Relaxed structures: Pnnm PtGe2(110) on Im-3m Nb(110)

1 cell of PtGe2(110) on 3 of Nb(110), with [001] along [1-1-1]; the film is strained by −2.9% and −4.8% in the plane and +2.9% along its normal. The learned potential PET-MAD placed the film on the substrate, for up to three pairs of terminations. DFT then relaxed up to 6 Å on each side of the interface, with the rest of the substrate held and the rest of the film rigid, and the same atoms of each slab alone.

The interface (12 Ge, 15 Nb and 6 Pt atoms), relaxed in r2SCAN+rVV10:
33
Lattice="2.8529 0 0 0 8.0692 0 0 0 35.84" pbc="T T F"
Nb 1.899 2.686 6.603
Nb 0.949 5.376 6.603
Nb 2.85 8.065 6.603
Nb 0.949 1.343 8.829
Nb 2.851 4.033 8.829
Nb 1.9 6.723 8.829
Nb 0 0 11.176
Nb 1.902 2.69 11.176
Nb 0.951 5.38 11.176
Nb 0.011 4.047 13.425
Nb 0.971 1.326 13.504
Nb 1.903 6.75 13.501
Nb 2.046 2.817 15.734
Nb 0.957 5.349 15.76
Nb 2.757 8.016 15.921
Ge 0.956 1.588 17.669
Ge 2.385 6.012 17.96
Pt 1.015 3.998 18.86
Pt 2.442 0.087 19.155
Ge 2.447 2.371 20.103
Ge 1.012 7.437 21.073
Ge 0.995 5.014 21.294
Ge 2.425 2.172 22.519
Pt 0.995 0.361 23.382
Pt 2.423 4.396 23.384
Ge 2.421 6.632 24.25
Ge 0.996 3.738 25.416
Ge 0.997 1.332 25.724
Ge 2.425 6.526 26.667
Pt 2.423 0.661 27.703
Pt 0.997 4.797 27.717
Ge 2.423 2.929 28.54
Ge 0.992 7.037 29.233

The strained slab of Pnnm PtGe2(110) alone (12 Ge and 6 Pt atoms), relaxed in r2SCAN+rVV10:
18
Lattice="2.8529 0 0 0 8.0692 0 0 0 25.6" pbc="T T F"
Ge 1.022 1.827 7.014
Ge 2.449 5.929 7.636
Pt 2.449 0.123 8.457
Pt 1.022 4.05 8.468
Ge 2.449 2.325 9.501
Ge 1.022 7.511 10.444
Ge 1.022 5.109 10.789
Ge 2.448 2.204 11.917
Pt 1.022 0.401 12.801
Pt 2.449 4.436 12.803
Ge 2.447 6.672 13.67
Ge 1.023 3.777 14.835
Ge 1.023 1.372 15.144
Ge 2.452 6.565 16.086
Pt 2.449 0.701 17.122
Pt 1.024 4.837 17.136
Ge 2.45 2.969 17.959
Ge 1.018 7.076 18.653
